Relaxed structures from a DFT study of the reaction As (adatom) + Si (top layer) → As (top layer) + Si (adatom) (incorporation of an adatom) on clean Si(001)-2×1

They can include metastable forms and reference structures, such as a clean host or a free molecule. Learned potentials proposed many of the starting structures, and made any amorphous part.

A slab (AsH32Si112, net moment 1 μB), relaxed in r2SCAN+rVV10 with the first 64 atoms held:
145
Lattice="15.3748 0 0 0 15.3748 0 0 0 22.5" pbc="T T F"
H 1.922 0.789 6
H 5.766 0.789 6
H 9.609 0.789 6
H 13.453 0.789 6
H 1.922 3.055 6
H 5.766 3.055 6
H 9.609 3.055 6
H 13.453 3.055 6
H 1.922 4.633 6
H 5.766 4.633 6
H 9.609 4.633 6
H 13.453 4.633 6
H 1.922 6.899 6
H 5.766 6.899 6
H 9.609 6.899 6
H 13.453 6.899 6
H 1.922 8.476 6
H 5.766 8.476 6
H 9.609 8.476 6
H 13.453 8.476 6
H 1.922 10.742 6
H 5.766 10.742 6
H 9.609 10.742 6
H 13.453 10.742 6
H 1.922 12.32 6
H 5.766 12.32 6
H 9.609 12.32 6
H 13.453 12.32 6
H 1.922 14.586 6
H 5.766 14.586 6
H 9.609 14.586 6
H 13.453 14.586 6
Si 1.922 1.922 6.968
Si 5.766 1.922 6.968
Si 9.609 1.922 6.968
Si 13.453 1.922 6.968
Si 1.922 5.766 6.968
Si 5.766 5.766 6.968
Si 9.609 5.766 6.968
Si 13.453 5.766 6.968
Si 1.922 9.609 6.968
Si 5.766 9.609 6.968
Si 9.609 9.609 6.968
Si 13.453 9.609 6.968
Si 1.922 13.453 6.968
Si 5.766 13.453 6.968
Si 9.609 13.453 6.968
Si 13.453 13.453 6.968
Si 0 1.922 8.327
Si 3.844 1.922 8.327
Si 7.687 1.922 8.327
Si 11.531 1.922 8.327
Si 0 5.766 8.327
Si 3.844 5.766 8.327
Si 7.687 5.766 8.327
Si 11.531 5.766 8.327
Si 0 9.609 8.327
Si 3.844 9.609 8.327
Si 7.687 9.609 8.327
Si 11.531 9.609 8.327
Si 0 13.453 8.327
Si 3.844 13.453 8.327
Si 7.687 13.453 8.327
Si 11.531 13.453 8.327
Si 3.899 0.002 9.678
Si 3.865 3.844 9.69
Si 11.545 3.845 9.691
Si 15.304 3.847 9.69
Si 7.641 3.85 9.7
Si 3.897 7.684 9.671
Si 7.661 7.684 9.678
Si 11.586 7.688 9.673
Si 15.373 7.677 9.668
Si 3.865 11.531 9.684
Si 7.634 11.532 9.686
Si 11.546 11.533 9.679
Si 15.334 11.543 9.661
Si 7.682 15.369 9.699
Si 11.581 15.37 9.696
Si 15.342 15.372 9.696
Si 1.945 0.001 10.939
Si 1.89 3.843 10.941
Si 1.952 7.686 10.942
Si 9.629 7.68 10.931
Si 1.897 11.532 10.938
Si 9.597 3.855 10.981
Si 9.587 11.531 10.956
Si 9.642 15.345 10.992
Si 5.784 0.009 11.13
Si 5.772 7.675 11.121
Si 13.493 7.664 11.092
Si 5.743 11.528 11.138
Si 13.452 11.57 11.088
Si 5.744 3.848 11.152
Si 13.411 3.854 11.16
Si 13.46 15.366 11.167
Si 9.549 9.595 12.243
Si 1.915 1.921 12.268
Si 9.612 1.916 12.29
Si 1.916 5.764 12.269
Si 9.607 5.796 12.298
Si 1.906 9.611 12.265
Si 9.653 13.41 12.336
Si 1.915 13.453 12.265
Si 13.524 9.619 12.395
Si 5.722 9.589 12.523
Si 5.732 13.462 12.529
Si 5.761 1.92 12.555
Si 13.441 1.927 12.565
Si 5.763 5.775 12.56
Si 13.436 5.793 12.57
Si 13.432 13.434 12.584
Si 11.496 9.615 13.548
Si 7.754 9.531 13.736
Si 3.729 1.819 13.804
Si 11.417 1.828 13.831
Si 0.1 2.029 13.806
Si 7.789 2.028 13.812
Si 0.098 5.66 13.802
Si 7.813 5.757 13.785
Si 3.729 5.883 13.809
Si 3.715 9.499 13.799
Si 0.078 9.718 13.788
Si 0.102 13.338 13.8
Si 7.751 13.41 13.776
Si 3.721 13.566 13.806
Si 11.412 5.904 13.871
Si 11.422 13.422 13.909
Si 2.848 3.851 14.539
Si 0.964 7.695 14.531
Si 2.837 11.532 14.53
Si 0.976 15.371 14.541
Si 8.703 0.013 14.566
Si 10.501 3.86 14.573
Si 8.394 11.461 14.899
Si 10.607 7.867 14.999
Si 10.756 11.385 15.008
Si 8.28 3.893 15.192
As 8.187 7.68 15.197
Si 10.914 15.347 15.24
Si 3.201 0.006 15.263
Si 0.622 3.846 15.261
Si 3.189 7.696 15.266
Si 0.61 11.522 15.256
Si 11.957 9.552 15.914

A slab (AsH32Si112, net moment 1 μB), relaxed in r2SCAN+rVV10 with the first 64 atoms held:
145
Lattice="15.3748 0 0 0 15.3748 0 0 0 22.5" pbc="T T F"
H 1.922 0.789 6
H 5.766 0.789 6
H 9.609 0.789 6
H 13.453 0.789 6
H 1.922 3.055 6
H 5.766 3.055 6
H 9.609 3.055 6
H 13.453 3.055 6
H 1.922 4.633 6
H 5.766 4.633 6
H 9.609 4.633 6
H 13.453 4.633 6
H 1.922 6.899 6
H 5.766 6.899 6
H 9.609 6.899 6
H 13.453 6.899 6
H 1.922 8.476 6
H 5.766 8.476 6
H 9.609 8.476 6
H 13.453 8.476 6
H 1.922 10.742 6
H 5.766 10.742 6
H 9.609 10.742 6
H 13.453 10.742 6
H 1.922 12.32 6
H 5.766 12.32 6
H 9.609 12.32 6
H 13.453 12.32 6
H 1.922 14.586 6
H 5.766 14.586 6
H 9.609 14.586 6
H 13.453 14.586 6
Si 1.922 1.922 6.968
Si 5.766 1.922 6.968
Si 9.609 1.922 6.968
Si 13.453 1.922 6.968
Si 1.922 5.766 6.968
Si 5.766 5.766 6.968
Si 9.609 5.766 6.968
Si 13.453 5.766 6.968
Si 1.922 9.609 6.968
Si 5.766 9.609 6.968
Si 9.609 9.609 6.968
Si 13.453 9.609 6.968
Si 1.922 13.453 6.968
Si 5.766 13.453 6.968
Si 9.609 13.453 6.968
Si 13.453 13.453 6.968
Si 0 1.922 8.327
Si 3.844 1.922 8.327
Si 7.687 1.922 8.327
Si 11.531 1.922 8.327
Si 0 5.766 8.327
Si 3.844 5.766 8.327
Si 7.687 5.766 8.327
Si 11.531 5.766 8.327
Si 0 9.609 8.327
Si 3.844 9.609 8.327
Si 7.687 9.609 8.327
Si 11.531 9.609 8.327
Si 0 13.453 8.327
Si 3.844 13.453 8.327
Si 7.687 13.453 8.327
Si 11.531 13.453 8.327
Si 3.86 0.002 9.68
Si 7.635 0 9.686
Si 11.545 0 9.68
Si 15.332 0.012 9.659
Si 3.9 3.846 9.679
Si 7.684 3.838 9.7
Si 11.578 3.84 9.7
Si 15.341 3.841 9.697
Si 3.862 7.686 9.683
Si 7.65 7.695 9.696
Si 11.562 7.69 9.68
Si 15.311 7.689 9.687
Si 3.894 11.527 9.674
Si 7.659 11.529 9.682
Si 11.568 11.531 9.688
Si 15.365 11.52 9.668
Si 1.893 0.003 10.938
Si 1.946 3.845 10.939
Si 1.893 7.685 10.941
Si 1.946 11.529 10.94
Si 9.638 3.82 11.002
Si 9.618 7.71 10.96
Si 9.607 11.53 10.966
Si 9.586 15.373 10.96
Si 5.736 0.004 11.129
Si 13.453 0.035 11.086
Si 5.788 3.852 11.131
Si 5.743 7.687 11.133
Si 5.774 11.519 11.124
Si 13.487 11.5 11.097
Si 13.459 3.836 11.171
Si 13.425 7.69 11.153
Si 1.917 1.923 12.266
Si 9.653 1.879 12.335
Si 1.922 5.764 12.268
Si 9.648 5.783 12.269
Si 1.921 9.608 12.266
Si 9.644 9.629 12.303
Si 1.897 13.454 12.262
Si 9.532 13.452 12.278
Si 13.523 13.46 12.395
Si 5.736 1.931 12.531
Si 5.763 5.772 12.548
Si 5.752 9.601 12.543
Si 5.699 13.446 12.51
Si 13.436 1.899 12.582
Si 13.444 5.772 12.569
Si 13.446 9.617 12.566
Si 11.502 13.461 13.549
Si 7.807 9.553 13.746
Si 0.104 1.808 13.802
Si 7.757 1.891 13.778
Si 3.725 2.034 13.806
Si 3.737 5.661 13.806
Si 11.408 5.718 13.819
Si 0.106 5.871 13.805
Si 7.823 5.858 13.755
Si 0.105 9.496 13.799
Si 3.73 9.722 13.806
Si 3.704 13.345 13.792
Si 7.697 13.432 13.763
Si 0.073 13.558 13.79
Si 11.428 1.869 13.902
Si 11.43 9.705 13.861
Si 2.833 0.003 14.528
Si 0.986 3.839 14.539
Si 2.852 7.691 14.54
Si 0.966 11.535 14.527
Si 8.716 3.859 14.566
Si 10.742 7.705 14.906
Si 8.37 11.512 14.893
Si 8.399 15.333 14.921
Si 10.735 11.688 15.015
Si 10.772 15.225 15.026
Si 10.921 3.824 15.174
As 8.316 7.704 15.22
Si 3.211 3.847 15.266
Si 0.628 7.686 15.263
Si 3.192 11.539 15.261
Si 0.607 15.364 15.256
Si 12.052 13.436 15.901

A slab (AsH32Si112, net moment 1 μB), relaxed in r2SCAN+rVV10 with the first 64 atoms held:
145
Lattice="15.3748 0 0 0 15.3748 0 0 0 22.5" pbc="T T F"
H 1.922 0.789 6
H 5.766 0.789 6
H 9.609 0.789 6
H 13.453 0.789 6
H 1.922 3.055 6
H 5.766 3.055 6
H 9.609 3.055 6
H 13.453 3.055 6
H 1.922 4.633 6
H 5.766 4.633 6
H 9.609 4.633 6
H 13.453 4.633 6
H 1.922 6.899 6
H 5.766 6.899 6
H 9.609 6.899 6
H 13.453 6.899 6
H 1.922 8.476 6
H 5.766 8.476 6
H 9.609 8.476 6
H 13.453 8.476 6
H 1.922 10.742 6
H 5.766 10.742 6
H 9.609 10.742 6
H 13.453 10.742 6
H 1.922 12.32 6
H 5.766 12.32 6
H 9.609 12.32 6
H 13.453 12.32 6
H 1.922 14.586 6
H 5.766 14.586 6
H 9.609 14.586 6
H 13.453 14.586 6
Si 1.922 1.922 6.968
Si 5.766 1.922 6.968
Si 9.609 1.922 6.968
Si 13.453 1.922 6.968
Si 1.922 5.766 6.968
Si 5.766 5.766 6.968
Si 9.609 5.766 6.968
Si 13.453 5.766 6.968
Si 1.922 9.609 6.968
Si 5.766 9.609 6.968
Si 9.609 9.609 6.968
Si 13.453 9.609 6.968
Si 1.922 13.453 6.968
Si 5.766 13.453 6.968
Si 9.609 13.453 6.968
Si 13.453 13.453 6.968
Si 0 1.922 8.327
Si 3.844 1.922 8.327
Si 7.687 1.922 8.327
Si 11.531 1.922 8.327
Si 0 5.766 8.327
Si 3.844 5.766 8.327
Si 7.687 5.766 8.327
Si 11.531 5.766 8.327
Si 0 9.609 8.327
Si 3.844 9.609 8.327
Si 7.687 9.609 8.327
Si 11.531 9.609 8.327
Si 0 13.453 8.327
Si 3.844 13.453 8.327
Si 7.687 13.453 8.327
Si 11.531 13.453 8.327
Si 11.585 0.002 9.679
Si 3.866 3.848 9.695
Si 7.626 3.846 9.691
Si 11.549 3.841 9.686
Si 15.335 3.85 9.699
Si 3.886 7.688 9.68
Si 7.674 7.677 9.661
Si 11.584 7.684 9.667
Si 15.353 7.684 9.684
Si 3.863 11.531 9.683
Si 7.65 11.542 9.664
Si 11.544 11.536 9.679
Si 15.324 11.533 9.685
Si 3.896 15.371 9.692
Si 7.657 15.372 9.694
Si 15.367 15.369 9.7
Si 9.632 0.001 10.941
Si 9.633 7.685 10.92
Si 9.587 11.536 10.95
Si 9.585 3.84 10.951
Si 1.916 3.861 10.984
Si 1.933 7.684 10.961
Si 1.9 11.532 10.959
Si 1.957 15.349 10.985
Si 13.469 0.009 11.134
Si 13.43 3.836 11.139
Si 5.797 7.66 11.089
Si 13.459 7.674 11.118
Si 13.422 11.544 11.122
Si 5.771 11.562 11.096
Si 5.738 3.854 11.162
Si 5.774 15.365 11.162
Si 9.579 5.777 12.247
Si 9.562 9.596 12.241
Si 1.929 1.918 12.285
Si 9.603 1.916 12.277
Si 1.926 5.793 12.329
Si 1.85 9.608 12.271
Si 1.968 13.417 12.329
Si 9.599 13.459 12.275
Si 5.846 9.606 12.406
Si 13.459 5.761 12.538
Si 13.398 9.607 12.493
Si 13.414 13.463 12.536
Si 5.756 1.922 12.56
Si 13.446 1.92 12.561
Si 5.775 5.791 12.571
Si 5.742 13.436 12.58
Si 3.817 9.621 13.546
Si 11.386 9.583 13.748
Si 3.734 1.823 13.826
Si 11.415 1.803 13.818
Si 0.108 2.02 13.807
Si 7.782 2.028 13.809
Si 0.099 5.687 13.808
Si 7.827 5.752 13.779
Si 11.412 5.794 13.756
Si 0.015 9.607 13.754
Si 7.799 9.626 13.763
Si 7.779 13.342 13.805
Si 0.067 13.424 13.77
Si 11.404 13.577 13.821
Si 3.765 5.903 13.879
Si 3.735 13.427 13.903
Si 10.486 3.811 14.538
Si 10.464 11.569 14.53
Si 1.021 0.015 14.557
Si 2.838 3.86 14.572
Si 8.664 15.371 14.558
Si 0.655 7.684 14.889
Si 10.616 7.688 14.901
Si 0.715 11.5 14.921
Si 3.017 7.868 15.029
Si 3.085 11.394 15.012
Si 0.615 3.849 15.226
Si 8.273 3.888 15.209
As 8.205 7.696 15.176
Si 8.248 11.479 15.202
Si 3.23 15.348 15.248
Si 10.891 0.004 15.284
Si 4.36 9.603 15.903

A slab (AsH32Si112, net moment 1 μB), relaxed in r2SCAN+rVV10 with the first 64 atoms held:
145
Lattice="15.3748 0 0 0 15.3748 0 0 0 22.5" pbc="T T F"
H 1.922 0.789 6
H 5.766 0.789 6
H 9.609 0.789 6
H 13.453 0.789 6
H 1.922 3.055 6
H 5.766 3.055 6
H 9.609 3.055 6
H 13.453 3.055 6
H 1.922 4.633 6
H 5.766 4.633 6
H 9.609 4.633 6
H 13.453 4.633 6
H 1.922 6.899 6
H 5.766 6.899 6
H 9.609 6.899 6
H 13.453 6.899 6
H 1.922 8.476 6
H 5.766 8.476 6
H 9.609 8.476 6
H 13.453 8.476 6
H 1.922 10.742 6
H 5.766 10.742 6
H 9.609 10.742 6
H 13.453 10.742 6
H 1.922 12.32 6
H 5.766 12.32 6
H 9.609 12.32 6
H 13.453 12.32 6
H 1.922 14.586 6
H 5.766 14.586 6
H 9.609 14.586 6
H 13.453 14.586 6
Si 1.922 1.922 6.968
Si 5.766 1.922 6.968
Si 9.609 1.922 6.968
Si 13.453 1.922 6.968
Si 1.922 5.766 6.968
Si 5.766 5.766 6.968
Si 9.609 5.766 6.968
Si 13.453 5.766 6.968
Si 1.922 9.609 6.968
Si 5.766 9.609 6.968
Si 9.609 9.609 6.968
Si 13.453 9.609 6.968
Si 1.922 13.453 6.968
Si 5.766 13.453 6.968
Si 9.609 13.453 6.968
Si 13.453 13.453 6.968
Si 0 1.922 8.327
Si 3.844 1.922 8.327
Si 7.687 1.922 8.327
Si 11.531 1.922 8.327
Si 0 5.766 8.327
Si 3.844 5.766 8.327
Si 7.687 5.766 8.327
Si 11.531 5.766 8.327
Si 0 9.609 8.327
Si 3.844 9.609 8.327
Si 7.687 9.609 8.327
Si 11.531 9.609 8.327
Si 0 13.453 8.327
Si 3.844 13.453 8.327
Si 7.687 13.453 8.327
Si 11.531 13.453 8.327
Si 3.847 0.01 9.67
Si 7.644 0 9.684
Si 11.552 0.004 9.685
Si 15.314 0.002 9.679
Si 3.91 3.842 9.688
Si 7.668 3.841 9.69
Si 11.57 3.836 9.702
Si 15.355 3.844 9.683
Si 3.87 7.692 9.693
Si 7.629 7.693 9.685
Si 11.545 7.695 9.688
Si 15.318 7.688 9.678
Si 3.889 11.519 9.66
Si 7.68 11.525 9.686
Si 11.591 11.528 9.687
Si 15.361 11.529 9.68
Si 1.89 -0.001 10.942
Si 1.95 3.845 10.938
Si 1.896 7.69 10.941
Si 1.953 11.532 10.938
Si 9.61 3.808 10.989
Si 9.576 7.725 10.955
Si 9.644 11.527 10.967
Si 9.597 15.365 10.962
Si 5.728 0.026 11.094
Si 13.434 0 11.136
Si 13.478 3.839 11.14
Si 13.433 7.692 11.131
Si 5.77 11.5 11.088
Si 13.49 11.532 11.133
Si 5.801 3.838 11.156
Si 5.754 7.71 11.159
Si 9.605 5.78 12.232
Si 1.922 1.924 12.265
Si 9.601 1.878 12.342
Si 1.922 5.766 12.264
Si 1.93 9.612 12.268
Si 9.596 9.623 12.327
Si 9.696 13.449 12.277
Si 1.941 13.452 12.27
Si 5.703 13.445 12.402
Si 5.752 5.779 12.55
Si 13.466 5.771 12.533
Si 13.473 9.607 12.539
Si 13.481 13.452 12.534
Si 5.767 1.906 12.567
Si 13.462 1.921 12.551
Si 5.786 9.635 12.588
Si 7.731 13.412 13.549
Si 0.113 1.806 13.805
Si 3.734 2.033 13.799
Si 11.438 1.974 13.809
Si 3.73 5.663 13.808
Si 11.417 5.679 13.752
Si 7.807 5.847 13.756
Si 0.11 5.871 13.802
Si 0.117 9.507 13.804
Si 3.742 9.732 13.81
Si 11.467 9.786 13.817
Si 3.773 13.346 13.791
Si 11.478 13.363 13.791
Si 0.123 13.556 13.793
Si 7.765 1.769 13.89
Si 7.825 9.723 13.875
Si 0.99 3.838 14.537
Si 2.854 7.7 14.538
Si 10.647 7.746 14.482
Si 1.011 11.534 14.535
Si 2.876 15.367 14.528
Si 8.687 3.821 14.568
Si 10.865 15.342 14.855
Si 8.622 11.685 15.026
Si 8.514 15.172 15.042
Si 10.903 3.854 15.172
As 8.362 7.724 15.196
Si 3.215 3.844 15.265
Si 0.631 7.689 15.259
Si 3.241 11.547 15.267
Si 11.001 11.58 15.281
Si 0.652 15.363 15.257
Si 7.219 13.387 15.897

A slab (AsH32Si112, net moment 1 μB), relaxed in r2SCAN+rVV10 with the first 64 atoms held:
145
Lattice="15.3748 0 0 0 15.3748 0 0 0 22.5" pbc="T T F"
H 1.922 0.789 6
H 5.766 0.789 6
H 9.609 0.789 6
H 13.453 0.789 6
H 1.922 3.055 6
H 5.766 3.055 6
H 9.609 3.055 6
H 13.453 3.055 6
H 1.922 4.633 6
H 5.766 4.633 6
H 9.609 4.633 6
H 13.453 4.633 6
H 1.922 6.899 6
H 5.766 6.899 6
H 9.609 6.899 6
H 13.453 6.899 6
H 1.922 8.476 6
H 5.766 8.476 6
H 9.609 8.476 6
H 13.453 8.476 6
H 1.922 10.742 6
H 5.766 10.742 6
H 9.609 10.742 6
H 13.453 10.742 6
H 1.922 12.32 6
H 5.766 12.32 6
H 9.609 12.32 6
H 13.453 12.32 6
H 1.922 14.586 6
H 5.766 14.586 6
H 9.609 14.586 6
H 13.453 14.586 6
Si 1.922 1.922 6.968
Si 5.766 1.922 6.968
Si 9.609 1.922 6.968
Si 13.453 1.922 6.968
Si 1.922 5.766 6.968
Si 5.766 5.766 6.968
Si 9.609 5.766 6.968
Si 13.453 5.766 6.968
Si 1.922 9.609 6.968
Si 5.766 9.609 6.968
Si 9.609 9.609 6.968
Si 13.453 9.609 6.968
Si 1.922 13.453 6.968
Si 5.766 13.453 6.968
Si 9.609 13.453 6.968
Si 13.453 13.453 6.968
Si 0 1.922 8.327
Si 3.844 1.922 8.327
Si 7.687 1.922 8.327
Si 11.531 1.922 8.327
Si 0 5.766 8.327
Si 3.844 5.766 8.327
Si 7.687 5.766 8.327
Si 11.531 5.766 8.327
Si 0 9.609 8.327
Si 3.844 9.609 8.327
Si 7.687 9.609 8.327
Si 11.531 9.609 8.327
Si 0 13.453 8.327
Si 3.844 13.453 8.327
Si 7.687 13.453 8.327
Si 11.531 13.453 8.327
Si 15.351 -0.001 9.687
Si 11.569 3.847 9.682
Si 15.33 3.845 9.673
Si 3.859 3.856 9.671
Si 7.66 3.851 9.696
Si 3.906 7.684 9.685
Si 7.654 7.684 9.679
Si 11.567 7.678 9.695
Si 15.354 7.686 9.686
Si 3.88 11.532 9.696
Si 7.634 11.534 9.693
Si 11.537 11.538 9.696
Si 15.326 11.531 9.672
Si 3.884 15.363 9.66
Si 7.673 15.372 9.68
Si 11.581 15.373 9.688
Si 1.947 0 10.939
Si 1.902 3.842 10.941
Si 1.95 7.687 10.941
Si 1.901 11.531 10.937
Si 9.629 0.008 10.961
Si 9.629 3.85 10.973
Si 9.598 7.654 10.958
Si 9.576 11.57 10.987
Si 13.472 0.005 11.142
Si 13.456 3.841 11.124
Si 5.738 3.874 11.104
Si 13.467 7.675 11.138
Si 13.439 11.535 11.116
Si 5.764 15.341 11.084
Si 5.791 7.674 11.153
Si 5.76 11.536 11.172
Si 9.559 9.599 12.235
Si 1.94 1.92 12.27
Si 9.691 1.925 12.276
Si 1.93 5.765 12.267
Si 9.589 5.756 12.337
Si 1.926 9.611 12.264
Si 1.923 13.452 12.264
Si 9.551 13.498 12.342
Si 5.702 1.914 12.397
Si 13.48 1.931 12.54
Si 13.474 5.755 12.545
Si 13.486 9.612 12.515
Si 13.478 13.443 12.533
Si 5.784 5.754 12.584
Si 5.771 9.592 12.565
Si 5.777 13.475 12.578
Si 7.724 1.938 13.545
Si 11.435 9.613 13.722
Si 3.774 1.815 13.79
Si 0.123 2.031 13.794
Si 11.47 2.009 13.793
Si 0.12 5.64 13.808
Si 11.467 5.588 13.827
Si 3.742 5.872 13.803
Si 3.737 9.503 13.806
Si 7.818 9.63 13.792
Si 0.116 9.717 13.804
Si 0.116 13.342 13.804
Si 11.456 13.494 13.786
Si 3.736 13.568 13.799
Si 7.809 5.663 13.877
Si 7.775 13.5 13.908
Si 1.004 0.002 14.527
Si 2.88 3.834 14.532
Si 10.585 7.604 14.503
Si 0.986 7.678 14.535
Si 2.858 11.537 14.537
Si 10.438 11.549 14.554
Si 10.796 0.062 14.893
Si 8.43 0.158 15.032
Si 8.58 3.684 15.024
As 8.31 7.672 15.186
Si 8.236 11.52 15.19
Si 3.232 0.011 15.253
Si 0.654 3.829 15.268
Si 10.96 3.791 15.259
Si 3.208 7.687 15.259
Si 0.632 11.53 15.267
Si 7.185 1.981 15.892

A slab (AsH32Si112, net moment 1 μB), relaxed in r2SCAN+rVV10 with the first 64 atoms held:
145
Lattice="15.3748 0 0 0 15.3748 0 0 0 22.5" pbc="T T F"
H 1.922 0.789 6
H 5.766 0.789 6
H 9.609 0.789 6
H 13.453 0.789 6
H 1.922 3.055 6
H 5.766 3.055 6
H 9.609 3.055 6
H 13.453 3.055 6
H 1.922 4.633 6
H 5.766 4.633 6
H 9.609 4.633 6
H 13.453 4.633 6
H 1.922 6.899 6
H 5.766 6.899 6
H 9.609 6.899 6
H 13.453 6.899 6
H 1.922 8.476 6
H 5.766 8.476 6
H 9.609 8.476 6
H 13.453 8.476 6
H 1.922 10.742 6
H 5.766 10.742 6
H 9.609 10.742 6
H 13.453 10.742 6
H 1.922 12.32 6
H 5.766 12.32 6
H 9.609 12.32 6
H 13.453 12.32 6
H 1.922 14.586 6
H 5.766 14.586 6
H 9.609 14.586 6
H 13.453 14.586 6
Si 1.922 1.922 6.968
Si 5.766 1.922 6.968
Si 9.609 1.922 6.968
Si 13.453 1.922 6.968
Si 1.922 5.766 6.968
Si 5.766 5.766 6.968
Si 9.609 5.766 6.968
Si 13.453 5.766 6.968
Si 1.922 9.609 6.968
Si 5.766 9.609 6.968
Si 9.609 9.609 6.968
Si 13.453 9.609 6.968
Si 1.922 13.453 6.968
Si 5.766 13.453 6.968
Si 9.609 13.453 6.968
Si 13.453 13.453 6.968
Si 0 1.922 8.327
Si 3.844 1.922 8.327
Si 7.687 1.922 8.327
Si 11.531 1.922 8.327
Si 0 5.766 8.327
Si 3.844 5.766 8.327
Si 7.687 5.766 8.327
Si 11.531 5.766 8.327
Si 0 9.609 8.327
Si 3.844 9.609 8.327
Si 7.687 9.609 8.327
Si 11.531 9.609 8.327
Si 0 13.453 8.327
Si 3.844 13.453 8.327
Si 7.687 13.453 8.327
Si 11.531 13.453 8.327
Si 15.358 0.002 9.686
Si 3.863 3.842 9.687
Si 7.642 3.849 9.696
Si 11.547 3.845 9.691
Si 15.304 3.848 9.689
Si 3.895 7.682 9.668
Si 7.666 7.685 9.682
Si 11.59 7.687 9.677
Si 15.363 7.681 9.676
Si 3.863 11.534 9.685
Si 7.627 11.536 9.68
Si 11.549 11.534 9.682
Si 15.317 11.535 9.676
Si 3.913 15.37 9.687
Si 7.669 15.373 9.687
Si 11.583 15.371 9.691
Si 1.956 0 10.94
Si 1.889 3.841 10.94
Si 1.95 7.683 10.939
Si 9.637 7.686 10.937
Si 1.894 11.531 10.939
Si 9.582 11.545 10.939
Si 9.598 3.866 10.976
Si 9.625 15.37 10.96
Si 13.479 0.014 11.141
Si 5.743 3.833 11.143
Si 5.771 7.664 11.112
Si 13.486 7.668 11.116
Si 5.743 11.527 11.139
Si 13.432 11.543 11.129
Si 13.415 3.861 11.159
Si 5.802 15.357 11.155
Si 9.565 9.617 12.224
Si 1.923 1.921 12.27
Si 9.615 1.926 12.278
Si 1.913 5.762 12.267
Si 9.607 5.798 12.305
Si 1.916 9.607 12.262
Si 9.633 13.444 12.295
Si 1.932 13.452 12.265
Si 5.759 5.759 12.541
Si 5.726 9.582 12.504
Si 13.49 9.59 12.484
Si 13.465 13.467 12.546
Si 5.769 1.908 12.553
Si 13.449 1.936 12.557
Si 13.423 5.791 12.582
Si 5.786 13.428 12.579
Si 11.428 9.641 13.638
Si 7.753 9.513 13.702
Si 3.74 1.811 13.806
Si 11.42 1.871 13.81
Si 0.106 2.032 13.807
Si 7.798 1.998 13.803
Si 0.096 5.659 13.804
Si 7.799 5.724 13.765
Si 3.734 5.869 13.796
Si 3.728 9.491 13.796
Si 0.102 9.713 13.794
Si 0.115 13.35 13.797
Si 3.743 13.555 13.81
Si 11.433 13.622 13.797
Si 11.398 5.949 13.892
Si 7.832 13.329 13.859
Si 0.994 0.004 14.539
Si 2.854 3.841 14.537
Si 10.51 3.902 14.549
Si 0.988 7.685 14.533
Si 2.851 11.523 14.533
Si 8.729 15.363 14.578
Si 10.974 11.571 14.83
Si 10.559 7.933 15.081
Si 8.412 11.322 15.062
Si 8.286 3.872 15.186
As 8.132 7.657 15.158
Si 10.949 0.046 15.274
Si 0.629 3.846 15.263
Si 3.21 7.681 15.259
Si 0.624 11.529 15.253
Si 3.219 15.373 15.266
Si 10.017 10.197 16.385
